Relaxed crystal structures

GaAsSe (R-3m), relaxed in r2SCAN+rVV10:
{"group": "R-3m", "cell": {"a": 3.702, "c": 37.663}, "sites": [["Ga", "6c", 0, 0, 0.0322], ["As", "6c", 0, 0, 0.149], ["Se", "6c", 0, 0, 0.3969]]}

GaSbTe (R-3m), relaxed in r2SCAN+rVV10:
{"group": "R-3m", "cell": {"a": 4.101, "c": 39.72}, "sites": [["Ga", "6c", 0, 0, 0.0304], ["Sb", "6c", 0, 0, 0.1464], ["Te", "6c", 0, 0, 0.395]]}

CuSbI (R-3m), relaxed in r2SCAN+rVV10:
{"group": "R-3m", "cell": {"a": 4.095, "c": 36.735}, "sites": [["Cu", "6c", 0, 0, 0.3151], ["Sb", "6c", 0, 0, 0.1886], ["I", "6c", 0, 0, 0.3853]]}

CuSbI (R-3m), relaxed in optB88-vdW:
{"group": "R-3m", "cell": {"a": 4.153, "c": 36.696}, "sites": [["Cu", "6c", 0, 0, 0.3148], ["Sb", "6c", 0, 0, 0.1888], ["I", "6c", 0, 0, 0.3862]]}

ZrBr2 (R-3m), relaxed in r2SCAN+rVV10:
{"group": "R-3m", "cell": {"a": 3.537, "c": 41.362}, "sites": [["Zr", "6c", 0, 0, 0.0834], ["Br", "6c", 0, 0, 0.2942], ["Br", "6c", 0, 0, 0.2058]]}

ZrI2 (R-3m), relaxed in r2SCAN+rVV10:
{"group": "R-3m", "cell": {"a": 3.801, "c": 44.534}, "sites": [["Zr", "6c", 0, 0, 0.0836], ["I", "6c", 0, 0, 0.2934], ["I", "6c", 0, 0, 0.2061]]}

Tl2O (R-3m), relaxed in r2SCAN+rVV10:
{"group": "R-3m", "cell": {"a": 3.502, "c": 38.317}, "sites": [["O", "6c", 0, 0, 0.0835], ["Tl", "6c", 0, 0, 0.3775], ["Tl", "6c", 0, 0, 0.2103]]}

Tl2Se (R-3m), relaxed in r2SCAN+rVV10:
{"group": "R-3m", "cell": {"a": 4.333, "c": 35.419}, "sites": [["Se", "6c", 0, 0, 0.0817], ["Tl", "6c", 0, 0, 0.3678], ["Tl", "6c", 0, 0, 0.2035]]}

ZrIBr (R-3m), relaxed in r2SCAN+rVV10:
{"group": "R-3m", "cell": {"a": 3.677, "c": 42.717}, "sites": [["Zr", "6c", 0, 0, 0.0789], ["Br", "6c", 0, 0, 0.2962], ["I", "6c", 0, 0, 0.2081]]}

BiTeI (R-3m), relaxed in r2SCAN+rVV10:
{"group": "R-3m", "cell": {"a": 4.354, "c": 42.573}, "sites": [["Bi", "6c", 0, 0, 0.4124], ["Te", "6c", 0, 0, 0.2945], ["I", "6c", 0, 0, 0.1277]]}
